Relaxed structures from a DFT study of B on C's site at the 90° Shockley partial in C (Fd-3m)

They can include metastable forms and reference structures, such as a clean host or a free molecule. Learned potentials proposed many of the starting structures, and made any amorphous part.

The defect in the dipole's cell (BC575, charge +1), relaxed in r2SCAN:
576
Lattice="12.3639 -12.4029 0.0097 13.8274 12.4029 -0.0127 0 0 10.0687" pbc="T T T"
C 12.921 -10.568 0.014
C 14.336 -10.039 0.016
C 9.904 -8.524 0.01
C 14.275 -8.492 0.011
C 11.358 -7.996 0.01
C 15.701 -7.962 0.008
C 6.915 -6.454 0.004
C 11.337 -6.439 0.008
C 15.687 -6.434 0.007
C 12.797 -5.927 0.008
C 12.818 -4.378 0.007
C 17.147 -4.409 0.007
C 14.285 -3.873 0.006
C 18.594 -3.924 0.018
C 5.403 -3.848 0.003
C 9.896 -3.843 0.005
C 18.631 -2.395 0.027
C 22.826 -2.419 0
C 9.961 -2.286 0.007
C 14.356 -2.327 0.004
C 2.362 -1.815 0.015
C 11.478 -1.79 0.007
C 2.194 -0.246 0.032
C 11.632 -0.242 0.016
C 0.706 0.262 0.016
C 4.981 0.317 0.046
C 13.118 0.259 0.004
C 13.258 1.807 0.005
C 4.834 1.893 0.006
C 9.001 1.93 0.017
C 19.247 2.222 0.039
C 14.746 2.312 0.002
C 10.434 2.376 0.007
C 19.266 3.816 0.017
C 10.489 3.903 0.005
C 14.82 3.86 0.002
C 11.936 4.394 0.004
C 16.304 4.363 0.004
C 20.755 4.362 0.008
C 7.639 5.948 -0.002
C 11.958 5.928 0.003
C 16.321 5.922 0.002
C 9.082 6.436 0.011
C 13.404 6.439 0.002
C 17.79 6.442 0.004
C 9.077 7.947 0.024
C 13.385 7.983 -0.001
C 17.769 8.01 -0.002
C 10.504 8.462 -0.001
C 14.824 8.504 -0.001
C 14.758 10.053 -0.003
C 11.858 10.539 -0.01
C 20.074 -1.933 0.115
C 8.778 0.447 0.173
C 20.403 -0.45 0.412
C 7.274 0.458 0.843
C 21.902 -0.443 1.089
C 6.947 1.945 1.139
C 7.662 -3.815 1.234
C 7.676 -2.231 1.203
C 9.264 -1.741 1.249
C 18.094 -0.324 1.233
C 15.297 0.24 1.24
C 24.738 0.241 1.249
C 8.329 2.474 1.249
C 5.483 4.458 1.231
C 10.743 -10.588 1.268
C 12.173 -10.056 1.271
C 12.102 -8.505 1.268
C 16.424 -8.469 1.261
C 9.138 -8.023 1.268
C 13.542 -7.984 1.268
C 9.131 -6.444 1.263
C 13.522 -6.439 1.266
C 17.842 -6.438 1.255
C 19.286 -5.955 1.266
C 6.178 -5.938 1.269
C 10.601 -5.925 1.266
C 14.97 -5.926 1.265
C 19.291 -4.454 1.277
C 10.619 -4.362 1.265
C 14.991 -4.39 1.264
C 6.17 -4.345 1.258
C 20.723 -3.967 1.313
C 12.102 -3.861 1.267
C 16.443 -3.894 1.264
C 16.504 -2.356 1.261
C 3.131 -2.32 1.274
C 12.173 -2.311 1.267
C 17.952 -1.882 1.269
C 22.118 -1.942 1.261
C 4.592 -1.762 1.282
C 13.662 -1.808 1.263
C 13.801 -0.261 1.255
C 4.436 -0.199 1.343
C 9.519 -0.188 1.311
C 2.891 0.291 1.304
C 10.976 0.281 1.284
C 19.877 1.682 1.337
C 11.105 1.833 1.269
C 15.45 1.786 1.254
C 2.712 1.856 1.268
B 21.517 2.203 1.271
C 12.569 2.328 1.266
C 16.977 2.276 1.257
C 4.101 2.403 1.259
C 17.032 3.836 1.26
C 12.64 3.873 1.263
C 21.485 3.858 1.256
C 8.349 3.961 1.258
C 18.529 4.338 1.274
C 9.787 4.425 1.263
C 14.105 4.378 1.262
C 9.802 5.938 1.268
C 14.128 5.926 1.26
C 18.534 5.925 1.263
C 11.24 6.439 1.263
C 15.588 6.44 1.26
C 11.226 7.968 1.262
C 15.568 7.995 1.258
C 12.652 8.49 1.258
C 17.023 8.526 1.258
C 12.591 10.034 1.252
C 14.005 10.565 1.254
C 13.851 12.138 1.253
C 20.719 -2.469 1.35
C 19.535 0.153 1.467
C 7.373 -0.157 2.316
C 6.207 2.47 2.435
C 12.924 -10.568 2.531
C 14.337 -10.037 2.533
C 9.9 -8.529 2.524
C 14.275 -8.493 2.527
C 11.356 -7.999 2.526
C 15.7 -7.969 2.524
C 6.914 -6.458 2.53
C 11.336 -6.441 2.524
C 15.686 -6.441 2.523
C 8.39 -5.925 2.52
C 12.796 -5.928 2.525
C 17.124 -5.939 2.518
C 12.819 -4.379 2.524
C 17.137 -4.426 2.523
C 8.396 -4.338 2.51
C 18.577 -3.962 2.528
C 14.284 -3.874 2.523
C 5.434 -3.819 2.523
C 9.891 -3.837 2.525
C 18.595 -2.475 2.537
C 22.826 -2.404 2.527
C 9.945 -2.276 2.53
C 14.354 -2.329 2.52
C 5.392 -2.219 2.514
C 2.354 -1.818 2.528
C 11.472 -1.787 2.531
C 15.818 -1.834 2.517
C 7.021 -1.699 2.451
C 15.946 -0.283 2.503
C 24.037 -0.295 2.484
C 2.188 -0.246 2.537
C 11.626 -0.241 2.546
C 17.402 0.186 2.476
C 22.505 0.197 2.456
C 0.711 0.262 2.523
C 13.121 0.26 2.53
C 17.653 1.742 2.542
C 22.358 1.75 2.534
C 13.26 1.807 2.523
C 4.809 1.942 2.525
C 8.969 1.879 2.517
C 14.75 2.311 2.519
C 23.8 2.312 2.518
C 10.418 2.353 2.525
C 19.261 3.813 2.548
C 10.481 3.892 2.522
C 14.821 3.86 2.519
C 6.203 3.967 2.473
C 11.933 4.387 2.521
C 16.306 4.363 2.519
C 20.754 4.354 2.521
C 7.634 4.454 2.509
C 11.956 5.924 2.52
C 16.324 5.926 2.517
C 7.64 5.955 2.52
C 9.084 6.437 2.531
C 13.402 6.436 2.519
C 17.797 6.448 2.52
C 9.079 7.944 2.545
C 13.384 7.981 2.516
C 17.78 8.027 2.514
C 10.502 8.467 2.525
C 14.822 8.502 2.516
C 14.754 10.051 2.513
C 11.853 10.543 2.509
C 19.978 -1.946 2.646
C 8.824 0.317 2.554
C 19.233 2.224 2.58
C 5.029 0.445 2.697
C 19.648 -0.458 2.94
C 6.522 0.453 3.376
C 18.145 -0.448 3.613
C 21.947 -0.32 3.74
C 6.851 1.933 3.671
C 10.746 -10.587 3.783
C 12.174 -10.056 3.79
C 12.102 -8.506 3.785
C 16.423 -8.464 3.787
C 9.155 -8.014 3.784
C 13.541 -7.985 3.786
C 9.134 -6.443 3.779
C 13.522 -6.441 3.783
C 17.844 -6.438 3.774
C 6.177 -5.938 3.787
C 10.603 -5.924 3.782
C 14.967 -5.929 3.782
C 19.286 -5.949 3.788
C 10.62 -4.364 3.781
C 14.988 -4.396 3.782
C 19.292 -4.445 3.796
C 6.17 -4.348 3.779
C 20.727 -3.958 3.819
C 12.104 -3.861 3.782
C 16.435 -3.904 3.781
C 7.658 -3.816 3.769
C 16.49 -2.378 3.779
C 3.121 -2.329 3.78
C 12.177 -2.313 3.783
C 7.668 -2.228 3.751
C 17.924 -1.931 3.769
C 22.093 -1.897 3.781
C 4.56 -1.763 3.778
C 13.665 -1.808 3.781
C 9.226 -1.741 3.808
C 13.805 -0.26 3.782
C 4.287 -0.191 3.84
C 15.29 0.241 3.77
C 24.737 0.244 3.756
C 2.842 0.285 3.807
C 10.926 0.288 3.818
C 11.096 1.833 3.788
C 15.442 1.789 3.781
C 2.708 1.859 3.785
C 12.567 2.326 3.782
C 16.957 2.285 3.78
C 21.591 2.283 3.798
C 4.101 2.418 3.786
C 8.293 2.394 3.759
C 17.026 3.842 3.781
C 21.522 3.847 3.777
C 8.331 3.924 3.767
C 12.639 3.872 3.779
C 18.523 4.346 3.791
C 9.778 4.407 3.779
C 14.105 4.377 3.778
C 5.485 4.455 3.752
C 9.796 5.928 3.784
C 14.128 5.925 3.777
C 18.532 5.928 3.781
C 11.238 6.432 3.779
C 15.588 6.438 3.777
C 11.226 7.96 3.777
C 15.566 7.992 3.773
C 12.652 8.489 3.775
C 17.018 8.522 3.773
C 12.593 10.035 3.769
C 14.008 10.566 3.77
C 13.858 12.138 3.761
C 20.717 -2.451 3.852
C 9.373 -0.193 3.857
C 20.124 1.724 3.855
C 20.497 0.176 3.987
C 6.429 -0.177 4.83
C 12.924 -10.568 5.05
C 9.906 -8.523 5.044
C 14.276 -8.492 5.045
C 11.359 -7.995 5.045
C 15.701 -7.961 5.043
C 6.918 -6.462 5.045
C 11.337 -6.439 5.042
C 15.688 -6.434 5.041
C 8.392 -5.929 5.037
C 12.797 -5.926 5.042
C 17.13 -5.929 5.036
C 12.819 -4.378 5.041
C 17.147 -4.408 5.041
C 8.401 -4.348 5.026
C 14.285 -3.873 5.041
C 5.403 -3.848 5.038
C 9.896 -3.844 5.039
C 22.825 -2.42 5.035
C 5.344 -2.291 5.028
C 9.961 -2.287 5.041
C 14.356 -2.327 5.039
C 2.362 -1.815 5.05
C 11.478 -1.79 5.041
C 15.828 -1.834 5.033
C 6.799 -1.725 4.962
C 15.996 -0.289 5.002
C 24.085 -0.286 5.013
C 17.55 0.193 4.963
C 22.639 0.188 4.983
C 13.117 0.259 5.038
C 17.696 1.74 5.012
C 13.257 1.807 5.04
C 22.362 1.763 5.047
C 4.834 1.893 5.04
C 14.745 2.312 5.037
C 23.807 2.326 5.039
C 6.209 2.45 4.967
C 10.433 2.376 5.041
C 19.267 3.814 5.048
C 10.489 3.903 5.039
C 14.819 3.86 5.037
C 6.199 3.956 5.001
C 20.755 4.348 5.038
C 7.633 4.444 5.024
C 11.936 4.394 5.038
C 16.303 4.363 5.038
C 7.639 5.948 5.032
C 11.958 5.928 5.038
C 16.321 5.922 5.036
C 9.082 6.436 5.046
C 13.403 6.439 5.036
C 17.79 6.442 5.038
C 13.385 7.983 5.034
C 17.77 8.01 5.032
C 10.504 8.461 5.033
C 14.824 8.504 5.033
C 14.758 10.053 5.032
C 11.856 10.541 5.025
C 14.337 -10.038 5.051
C 18.594 -3.925 5.053
C 18.632 -2.395 5.061
C 20.074 -1.934 5.149
C 2.195 -0.246 5.066
C 11.632 -0.243 5.051
C 0.708 0.263 5.051
C 4.981 0.317 5.081
C 9 1.93 5.052
C 19.257 2.226 5.068
C 9.077 7.947 5.058
C 8.778 0.447 5.207
C 20.404 -0.453 5.442
C 7.274 0.458 5.877
C 21.898 -0.447 6.124
C 7.675 -2.232 6.237
C 6.948 1.945 6.174
C 10.747 -10.586 6.303
C 12.175 -10.053 6.306
C 12.105 -8.504 6.303
C 16.425 -8.469 6.295
C 9.145 -8.028 6.303
C 13.543 -7.983 6.303
C 9.127 -6.45 6.298
C 13.524 -6.439 6.3
C 17.842 -6.438 6.289
C 19.286 -5.955 6.3
C 6.179 -5.939 6.304
C 10.601 -5.928 6.301
C 14.97 -5.925 6.3
C 19.292 -4.455 6.311
C 10.618 -4.364 6.3
C 14.992 -4.389 6.299
C 6.171 -4.346 6.293
C 20.723 -3.968 6.348
C 12.102 -3.861 6.301
C 16.444 -3.893 6.298
C 7.662 -3.814 6.268
C 16.506 -2.354 6.295
C 3.131 -2.321 6.309
C 12.173 -2.312 6.301
C 17.956 -1.88 6.304
C 22.117 -1.944 6.296
C 4.591 -1.761 6.316
C 13.663 -1.808 6.297
C 9.264 -1.741 6.283
C 13.801 -0.262 6.29
C 18.1 -0.318 6.266
C 9.518 -0.189 6.346
C 15.297 0.241 6.275
C 24.739 0.244 6.283
C 2.892 0.292 6.339
C 10.975 0.281 6.318
C 11.105 1.833 6.303
C 15.451 1.785 6.289
C 2.714 1.856 6.302
C 21.536 2.218 6.305
C 12.568 2.328 6.3
C 16.978 2.275 6.291
C 4.102 2.403 6.293
C 8.329 2.474 6.283
C 17.033 3.836 6.294
C 21.491 3.819 6.295
C 12.64 3.873 6.297
C 8.349 3.961 6.292
C 18.529 4.337 6.308
C 9.787 4.425 6.297
C 14.105 4.378 6.296
C 5.483 4.459 6.265
C 9.802 5.937 6.302
C 14.128 5.926 6.294
C 18.534 5.924 6.298
C 11.239 6.439 6.297
C 15.588 6.44 6.294
C 11.226 7.967 6.296
C 15.568 7.995 6.292
C 12.651 8.491 6.292
C 17.022 8.527 6.293
C 12.591 10.034 6.286
C 14.004 10.566 6.289
C 13.853 12.138 6.288
C 20.718 -2.47 6.385
C 4.436 -0.199 6.377
C 19.903 1.698 6.369
C 19.553 0.157 6.503
C 7.373 -0.157 7.351
C 8.396 -4.338 7.544
C 5.392 -2.218 7.548
C 7.021 -1.698 7.485
C 15.948 -0.283 7.536
C 24.036 -0.292 7.515
C 17.406 0.188 7.509
C 22.491 0.197 7.478
C 22.332 1.764 7.532
C 23.798 2.318 7.543
C 6.207 2.47 7.47
C 6.203 3.967 7.507
C 7.634 4.454 7.544
C 17.78 8.027 7.548
C 14.822 8.502 7.55
C 14.754 10.051 7.547
C 11.852 10.545 7.542
C 12.927 -10.567 7.563
C 14.339 -10.036 7.567
C 9.903 -8.527 7.56
C 14.276 -8.493 7.561
C 11.358 -7.997 7.56
C 15.701 -7.968 7.558
C 6.917 -6.463 7.56
C 11.337 -6.441 7.559
C 15.686 -6.441 7.557
C 8.39 -5.925 7.554
C 12.797 -5.927 7.559
C 17.124 -5.938 7.552
C 12.819 -4.379 7.558
C 17.138 -4.426 7.557
C 18.577 -3.961 7.562
C 14.284 -3.874 7.557
C 5.434 -3.818 7.557
C 9.891 -3.837 7.559
C 18.596 -2.475 7.571
C 22.825 -2.404 7.561
C 9.945 -2.277 7.564
C 14.355 -2.329 7.554
C 2.354 -1.818 7.562
C 11.472 -1.787 7.566
C 15.819 -1.834 7.551
C 2.189 -0.246 7.571
C 11.626 -0.241 7.58
C 0.712 0.263 7.556
C 8.824 0.317 7.588
C 13.121 0.26 7.564
C 17.659 1.74 7.571
C 13.26 1.807 7.557
C 4.809 1.942 7.559
C 8.969 1.879 7.551
C 19.251 2.23 7.619
C 14.749 2.311 7.552
C 10.418 2.353 7.559
C 19.263 3.813 7.586
C 10.481 3.892 7.556
C 14.822 3.86 7.552
C 20.755 4.346 7.561
C 11.932 4.387 7.556
C 16.306 4.364 7.554
C 11.956 5.924 7.555
C 16.324 5.926 7.551
C 7.64 5.955 7.555
C 9.084 6.436 7.565
C 13.402 6.437 7.553
C 17.797 6.449 7.554
C 9.079 7.944 7.58
C 13.384 7.981 7.55
C 10.502 8.467 7.559
C 19.978 -1.945 7.681
C 5.03 0.445 7.731
C 19.652 -0.457 7.978
C 6.522 0.453 8.41
C 18.146 -0.447 8.648
C 6.851 1.933 8.705
C 10.748 -10.586 8.814
C 12.175 -10.056 8.817
C 12.103 -8.506 8.819
C 16.423 -8.464 8.822
C 9.155 -8.013 8.821
C 13.542 -7.985 8.82
C 9.134 -6.442 8.814
C 13.522 -6.441 8.818
C 17.844 -6.438 8.809
C 6.177 -5.936 8.818
C 10.604 -5.924 8.817
C 14.968 -5.929 8.817
C 19.287 -5.949 8.822
C 10.621 -4.363 8.815
C 14.989 -4.395 8.816
C 19.292 -4.445 8.831
C 6.169 -4.347 8.811
C 12.104 -3.861 8.817
C 16.436 -3.904 8.815
C 7.658 -3.815 8.803
C 16.491 -2.377 8.813
C 3.121 -2.329 8.815
C 12.177 -2.313 8.818
C 7.668 -2.228 8.785
C 17.924 -1.93 8.803
C 22.093 -1.896 8.813
C 4.56 -1.762 8.812
C 13.665 -1.808 8.815
C 9.226 -1.741 8.842
C 13.805 -0.26 8.816
C 21.946 -0.32 8.772
C 15.29 0.242 8.803
C 24.737 0.243 8.788
C 2.842 0.286 8.841
C 11.096 1.833 8.822
C 15.443 1.789 8.812
C 2.708 1.859 8.82
C 12.567 2.326 8.816
C 16.959 2.285 8.812
C 21.592 2.285 8.821
C 4.101 2.418 8.82
C 8.293 2.394 8.793
C 17.027 3.842 8.814
C 21.522 3.849 8.816
C 8.331 3.924 8.802
C 12.639 3.872 8.814
C 18.524 4.347 8.828
C 9.778 4.407 8.814
C 14.106 4.377 8.812
C 5.485 4.455 8.786
C 9.796 5.928 8.819
C 14.128 5.925 8.811
C 18.532 5.928 8.815
C 11.238 6.432 8.813
C 15.588 6.438 8.811
C 11.226 7.96 8.812
C 15.566 7.993 8.807
C 12.652 8.489 8.808
C 17.018 8.522 8.807
C 12.593 10.036 8.803
C 14.008 10.566 8.804
C 13.858 12.138 8.793
C 20.727 -3.958 8.854
C 20.717 -2.451 8.887
C 4.287 -0.191 8.874
C 9.373 -0.193 8.891
C 10.927 0.288 8.852
C 20.126 1.725 8.894
C 20.498 0.177 9.027
C 6.429 -0.177 9.864
C 6.799 -1.725 9.997
C 15.996 -0.289 10.036
C 24.086 -0.291 10.043
C 17.547 0.192 9.998
C 22.647 0.184 10.008
C 17.693 1.742 10.042
C 22.387 1.751 10.048
C 6.209 2.45 10.002
C 6.199 3.957 10.035
C 8.392 -5.927 10.071
C 17.13 -5.929 10.07
C 8.401 -4.346 10.06
C 5.344 -2.29 10.062
C 15.827 -1.834 10.067
C 23.81 2.319 10.061
C 7.633 4.444 10.058
